Relaxed structures from a DFT study of O on Ge's site in Ge (Fd-3m)

They can include metastable forms and reference structures, such as a clean host or a free molecule. Learned potentials proposed many of the starting structures, and made any amorphous part.

A periodic cell (Ge215O, charge -1, net moment 1 μB), relaxed in HSE06:
216
Lattice="-16.9712 0.0001 0 -0.0001 16.9732 0 0 0 -16.9735" pbc="T T T"
Ge -16.538 11.979 -16.54
Ge -1.94 9.014 -16.447
Ge -16.264 0.71 -16.266
Ge -10.596 0.696 -16.266
Ge -4.961 0.715 -16.264
Ge -13.416 3.517 -16.261
Ge -7.787 3.544 -16.266
Ge -2.123 3.527 -16.264
Ge -10.614 6.385 -16.265
Ge -4.956 6.351 -16.267
Ge -7.768 9.206 -16.273
Ge -10.618 12.02 -16.268
Ge -4.893 12.042 -16.308
Ge -7.765 14.836 -16.27
Ge -13.445 14.862 -16.264
Ge -2.138 14.88 -16.251
Ge -16.234 6.296 -16.236
Ge -13.471 9.22 -16.248
Ge -3.361 10.603 -15.027
Ge -14.989 10.692 -14.991
Ge -6.374 2.13 -14.851
Ge -3.536 4.944 -14.852
Ge -9.192 4.971 -14.853
Ge -12.037 7.8 -14.852
Ge -6.346 7.794 -14.862
Ge -9.191 10.612 -14.856
Ge -12.038 13.436 -14.856
Ge -6.332 13.419 -14.867
Ge -0.666 13.458 -14.905
Ge -9.184 16.249 -14.854
Ge -12 2.112 -14.845
Ge -0.705 2.119 -14.846
Ge -14.823 4.904 -14.825
Ge -0.657 7.72 -14.827
Ge -14.843 16.281 -14.845
Ge -3.543 16.289 -14.845
Ge -16.246 9.22 -13.473
Ge -4.844 9.22 -13.543
Ge -13.499 12.008 -13.501
Ge -2.081 12.041 -13.494
Ge -13.426 0.711 -13.427
Ge -7.779 0.702 -13.439
Ge -2.124 0.715 -13.426
Ge -16.259 3.517 -13.417
Ge -10.598 3.546 -13.436
Ge -4.954 3.537 -13.434
Ge -13.432 6.368 -13.434
Ge -7.768 6.384 -13.439
Ge -2.121 6.35 -13.43
Ge -10.611 9.202 -13.438
Ge -7.762 12.021 -13.449
Ge -10.608 14.839 -13.44
Ge -16.262 14.862 -13.447
Ge -4.944 14.852 -13.443
Ge -12.052 10.622 -12.054
Ge -6.309 10.6 -12.078
Ge -3.521 13.42 -12.055
Ge -14.843 2.112 -12.002
Ge -9.19 2.122 -12.024
Ge -3.536 2.13 -12.014
Ge -0.699 4.946 -12.015
Ge -12.017 4.957 -12.018
Ge -6.364 4.96 -12.023
Ge -14.85 7.8 -12.038
Ge -9.191 7.791 -12.024
Ge -3.526 7.794 -12.041
Ge -0.706 10.613 -12.049
Ge -14.854 13.436 -12.039
Ge -9.186 13.429 -12.026
Ge -12.018 16.257 -12.019
Ge -6.362 16.261 -12.025
Ge -0.705 16.265 -12.024
Ge -16.264 0.696 -10.597
Ge -10.607 0.708 -10.608
Ge -4.949 0.702 -10.608
Ge -13.434 3.546 -10.6
Ge -7.777 3.539 -10.61
Ge -2.121 3.544 -10.599
Ge -16.263 6.385 -10.616
Ge -10.603 6.374 -10.604
Ge -4.948 6.384 -10.619
Ge -13.436 9.203 -10.612
Ge -7.755 9.206 -10.632
Ge -2.115 9.206 -10.619
Ge -16.266 12.02 -10.619
Ge -10.619 12.02 -10.62
Ge -4.938 12.021 -10.625
Ge -13.438 14.839 -10.609
Ge -7.778 14.849 -10.609
Ge -2.118 14.836 -10.622
Ge -12.022 2.122 -9.192
Ge -6.363 2.122 -9.196
Ge -0.707 2.121 -9.194
Ge -14.851 4.971 -9.193
Ge -9.193 4.952 -9.194
Ge -3.535 4.971 -9.194
Ge -12.022 7.791 -9.192
Ge -6.363 7.791 -9.196
Ge -0.707 7.793 -9.194
Ge -14.854 10.612 -9.193
Ge -9.193 10.611 -9.194
Ge -3.531 10.612 -9.195
Ge -12.025 13.429 -9.187
Ge -6.361 13.429 -9.201
Ge -0.707 13.428 -9.194
Ge -14.852 16.249 -9.185
Ge -3.534 16.249 -9.203
Ge -9.193 16.265 -9.194
Ge -13.437 0.702 -7.78
Ge -7.778 0.708 -7.779
Ge -2.122 0.696 -7.791
Ge -16.264 3.544 -7.788
Ge -10.609 3.539 -7.778
Ge -4.951 3.546 -7.788
Ge -13.438 6.384 -7.769
Ge -7.783 6.374 -7.784
Ge -2.122 6.385 -7.772
Ge -16.271 9.206 -7.769
Ge -10.63 9.206 -7.756
Ge -4.949 9.202 -7.775
Ge -13.448 12.022 -7.763
Ge -7.767 12.02 -7.768
Ge -2.12 12.02 -7.768
Ge -16.268 14.836 -7.766
Ge -10.607 14.849 -7.779
Ge -4.948 14.839 -7.779
Ge -14.849 2.13 -6.374
Ge -9.195 2.122 -6.364
Ge -3.542 2.112 -6.386
Ge -0.715 4.947 -6.372
Ge -12.022 4.96 -6.365
Ge -6.369 4.957 -6.369
Ge -9.195 7.791 -6.364
Ge -9.2 13.429 -6.362
Ge -12.024 16.261 -6.363
Ge -6.368 16.257 -6.369
Ge -0.709 16.265 -6.364
Ge -14.86 7.794 -6.346
Ge -3.536 7.8 -6.35
Ge -12.077 10.601 -6.31
Ge -6.333 10.622 -6.334
Ge -0.709 10.613 -6.338
Ge -14.865 13.42 -6.333
Ge -3.532 13.436 -6.349
Ge -16.262 0.716 -4.962
Ge -4.96 0.711 -4.96
Ge -13.432 3.537 -4.954
Ge -7.787 3.546 -4.952
Ge -2.126 3.517 -4.97
Ge -16.265 6.351 -4.957
Ge -4.953 6.368 -4.954
Ge -10.606 0.703 -4.949
Ge -10.618 6.384 -4.948
Ge -7.774 9.203 -4.95
Ge -2.14 9.22 -4.915
Ge -16.305 12.042 -4.894
Ge -10.624 12.022 -4.939
Ge -4.887 12.008 -4.887
Ge -7.778 14.839 -4.948
Ge -13.441 14.852 -4.945
Ge -2.124 14.861 -4.941
Ge -13.541 9.22 -4.845
Ge -3.563 4.904 -3.563
Ge -0.759 7.721 -3.56
Ge -12.012 2.13 -3.536
Ge -6.385 2.112 -3.543
Ge -0.709 2.119 -3.542
Ge -14.85 4.944 -3.536
Ge -9.193 4.971 -3.535
Ge -12.04 7.794 -3.526
Ge -6.349 7.8 -3.536
Ge -9.194 10.612 -3.532
Ge -12.053 13.42 -3.521
Ge -6.348 13.436 -3.532
Ge -0.749 13.457 -3.483
Ge -9.202 16.249 -3.534
Ge -14.843 16.289 -3.543
Ge -3.543 16.281 -3.543
Ge -15.025 10.603 -3.361
Ge -3.396 10.693 -3.396
Ge -2.152 6.296 -2.152
Ge -13.424 0.715 -2.124
Ge -7.79 0.696 -2.122
Ge -2.121 0.71 -2.121
Ge -16.262 3.527 -2.123
Ge -10.598 3.544 -2.122
Ge -4.97 3.517 -2.126
Ge -13.428 6.35 -2.121
Ge -7.771 6.385 -2.123
Ge -10.618 9.206 -2.115
Ge -4.914 9.22 -2.14
Ge -13.492 12.042 -2.081
Ge -7.767 12.02 -2.12
Ge -10.621 14.836 -2.118
Ge -16.249 14.88 -2.138
Ge -4.94 14.861 -2.124
Ge -16.445 9.014 -1.94
Ge -1.845 11.977 -1.846
Ge -3.56 7.721 -0.759
Ge -14.844 2.119 -0.705
Ge -9.192 2.121 -0.707
Ge -3.542 2.119 -0.709
Ge -12.013 4.947 -0.699
Ge -6.372 4.947 -0.715
Ge -0.707 4.935 -0.707
Ge -14.825 7.72 -0.656
Ge -9.193 7.794 -0.707
O -0.703 9.541 -0.703
Ge -12.048 10.613 -0.706
Ge -6.338 10.613 -0.709
Ge -9.193 13.428 -0.707
Ge -14.903 13.458 -0.666
Ge -3.482 13.457 -0.749
Ge -12.022 16.265 -0.705
Ge -6.363 16.265 -0.709
Ge -0.707 16.269 -0.707

A periodic cell (Ge215O, charge -2), relaxed in HSE06:
216
Lattice="-16.9712 0.0001 0 -0.0001 16.9732 0 0 0 -16.9735" pbc="T T T"
Ge -15.994 6.636 -16.442
Ge -13.707 8.923 -16.438
Ge -16.265 0.72 -16.264
Ge -10.624 0.728 -16.264
Ge -4.95 0.707 -16.265
Ge -7.799 3.553 -16.264
Ge -2.099 3.559 -16.283
Ge -4.938 6.365 -16.264
Ge -7.791 9.194 -16.264
Ge -10.632 11.998 -16.283
Ge -4.929 12.006 -16.264
Ge -13.435 14.84 -16.264
Ge -2.105 14.831 -16.264
Ge -7.779 14.851 -16.265
Ge -13.498 3.604 -16.232
Ge -10.675 6.428 -16.231
Ge -2.054 9.131 -16.232
Ge -16.201 11.955 -16.231
Ge -6.375 2.126 -14.858
Ge -12.045 2.16 -14.87
Ge -14.949 5.032 -14.862
Ge -9.231 4.975 -14.87
Ge -0.626 7.68 -14.861
Ge -6.364 7.78 -14.858
Ge -12.101 7.88 -14.86
Ge -14.749 10.529 -14.859
Ge -3.497 10.585 -14.87
Ge -6.353 13.433 -14.858
Ge -0.683 13.399 -14.87
Ge -14.85 16.266 -14.858
Ge -9.197 16.277 -14.858
Ge -3.532 16.255 -14.858
Ge -0.71 2.136 -14.847
Ge -3.522 4.948 -14.847
Ge -9.207 10.611 -14.847
Ge -12.019 13.423 -14.847
Ge -13.435 6.365 -13.454
Ge -16.265 9.195 -13.454
Ge -13.441 0.724 -13.449
Ge -7.782 0.711 -13.437
Ge -2.118 0.703 -13.445
Ge -16.261 3.549 -13.432
Ge -10.619 3.548 -13.439
Ge -4.954 3.54 -13.445
Ge -7.795 6.371 -13.449
Ge -2.109 6.369 -13.431
Ge -10.618 9.191 -13.43
Ge -4.934 9.189 -13.449
Ge -13.439 12.012 -13.43
Ge -7.775 12.02 -13.445
Ge -2.11 12.011 -13.439
Ge -16.259 14.836 -13.449
Ge -4.946 14.848 -13.437
Ge -10.61 14.856 -13.446
Ge -14.859 2.123 -12.022
Ge -9.2 2.129 -12.028
Ge -3.54 2.117 -12.03
Ge -0.717 4.941 -12.011
Ge -12.033 4.963 -12.025
Ge -6.377 4.953 -12.035
Ge -14.85 7.78 -12.034
Ge -9.193 7.789 -12.021
Ge -3.535 7.77 -12.022
Ge -12.011 10.619 -12.011
Ge -6.351 10.606 -12.035
Ge -0.695 10.597 -12.025
Ge -14.84 13.438 -12.021
Ge -9.188 13.442 -12.031
Ge -3.528 13.43 -12.028
Ge -12.024 16.279 -12.035
Ge -6.364 16.266 -12.024
Ge -0.705 16.253 -12.035
Ge -16.264 0.695 -10.615
Ge -10.61 0.712 -10.61
Ge -4.95 0.707 -10.607
Ge -13.436 3.534 -10.611
Ge -7.783 3.54 -10.61
Ge -2.131 3.527 -10.603
Ge -16.263 6.366 -10.614
Ge -10.605 6.365 -10.611
Ge -4.963 6.365 -10.615
Ge -13.437 9.193 -10.614
Ge -7.765 9.194 -10.614
Ge -2.123 9.194 -10.611
Ge -16.264 12.025 -10.611
Ge -10.597 12.033 -10.603
Ge -4.945 12.019 -10.61
Ge -2.118 14.847 -10.61
Ge -13.435 14.866 -10.614
Ge -7.778 14.852 -10.607
Ge -12.025 2.123 -9.19
Ge -6.369 2.124 -9.193
Ge -0.715 2.101 -9.201
Ge -14.854 4.948 -9.198
Ge -3.557 4.943 -9.201
Ge -9.194 4.955 -9.19
Ge -12.018 7.783 -9.198
Ge -6.363 7.78 -9.191
Ge -0.71 7.776 -9.198
Ge -14.846 10.612 -9.198
Ge -9.171 10.617 -9.201
Ge -3.534 10.604 -9.19
Ge -6.36 13.436 -9.193
Ge -0.703 13.436 -9.19
Ge -12.013 13.459 -9.201
Ge -14.85 16.267 -9.191
Ge -9.194 16.271 -9.193
Ge -3.534 16.262 -9.193
Ge -13.437 0.705 -7.775
Ge -7.782 0.711 -7.775
Ge -2.123 0.697 -7.768
Ge -16.27 3.519 -7.798
Ge -10.61 3.539 -7.775
Ge -4.961 3.534 -7.768
Ge -13.436 6.366 -7.785
Ge -7.774 6.366 -7.776
Ge -2.139 6.36 -7.798
Ge -16.263 9.194 -7.785
Ge -10.589 9.2 -7.798
Ge -4.953 9.193 -7.775
Ge -13.43 12.041 -7.798
Ge -7.767 12.025 -7.767
Ge -2.119 12.02 -7.775
Ge -4.947 14.849 -7.775
Ge -16.263 14.856 -7.776
Ge -10.605 14.863 -7.767
Ge -14.859 2.113 -6.369
Ge -9.197 2.126 -6.357
Ge -3.542 2.116 -6.357
Ge -0.732 4.925 -6.405
Ge -12.026 4.956 -6.362
Ge -14.85 7.78 -6.371
Ge -9.183 7.789 -6.37
Ge -3.544 7.77 -6.369
Ge -11.996 10.634 -6.405
Ge -0.702 10.604 -6.362
Ge -14.84 13.447 -6.37
Ge -9.187 13.443 -6.357
Ge -3.531 13.433 -6.357
Ge -6.364 16.266 -6.362
Ge -6.372 4.952 -6.347
Ge -6.356 10.607 -6.347
Ge -12.022 16.274 -6.347
Ge -0.706 16.258 -6.347
Ge -13.444 3.527 -4.959
Ge -16.295 6.335 -5.007
Ge -10.596 6.373 -4.961
Ge -13.405 9.225 -5.006
Ge -2.13 9.186 -4.959
Ge -16.256 12.034 -4.961
Ge -16.268 0.709 -4.934
Ge -10.611 0.723 -4.93
Ge -4.955 0.702 -4.938
Ge -7.794 3.54 -4.93
Ge -2.127 3.531 -4.945
Ge -4.948 6.361 -4.934
Ge -7.78 9.198 -4.934
Ge -10.602 12.028 -4.946
Ge -4.934 12.019 -4.93
Ge -2.118 14.836 -4.93
Ge -13.432 14.85 -4.934
Ge -7.773 14.857 -4.938
Ge -14.91 4.914 -3.582
Ge -0.743 7.719 -3.582
Ge -11.984 7.838 -3.584
Ge -14.792 10.646 -3.584
Ge -12.033 2.144 -3.516
Ge -6.371 2.123 -3.525
Ge -0.709 2.129 -3.517
Ge -3.528 4.949 -3.517
Ge -9.214 4.962 -3.517
Ge -6.364 7.78 -3.522
Ge -9.201 10.61 -3.517
Ge -3.514 10.597 -3.516
Ge -12.02 13.429 -3.517
Ge -6.357 13.436 -3.525
Ge -0.695 13.416 -3.516
Ge -14.85 16.266 -3.522
Ge -9.194 16.273 -3.525
Ge -3.535 16.259 -3.525
Ge -13.604 6.534 -2.312
Ge -16.094 9.026 -2.312
Ge -13.445 0.72 -2.105
Ge -7.803 0.732 -2.106
Ge -2.125 0.706 -2.112
Ge -4.952 3.533 -2.112
Ge -16.307 3.565 -2.084
Ge -10.719 3.649 -2.086
Ge -2.092 6.322 -2.084
Ge -7.791 6.375 -2.106
Ge -10.637 9.236 -2.085
Ge -4.937 9.184 -2.105
Ge -2.009 11.911 -2.085
Ge -13.394 11.993 -2.085
Ge -7.777 12.026 -2.112
Ge -16.254 14.839 -2.106
Ge -4.925 14.827 -2.106
Ge -10.604 14.853 -2.112
O -14.838 7.791 -1.918
Ge -3.53 2.128 -0.692
Ge -14.855 2.152 -0.7
Ge -9.251 2.18 -0.712
Ge -6.367 4.956 -0.701
Ge -12.201 5.13 -0.693
Ge -9.223 7.785 -0.7
Ge -3.506 7.774 -0.7
Ge -0.527 10.429 -0.693
Ge -6.362 10.603 -0.701
Ge -14.844 13.407 -0.7
Ge -9.2 13.43 -0.692
Ge -3.478 13.379 -0.712
Ge -12.026 16.269 -0.701
Ge -6.365 16.266 -0.704
Ge -0.702 16.264 -0.701
Ge -0.616 5.041 -0.587
Ge -12.115 10.515 -0.588
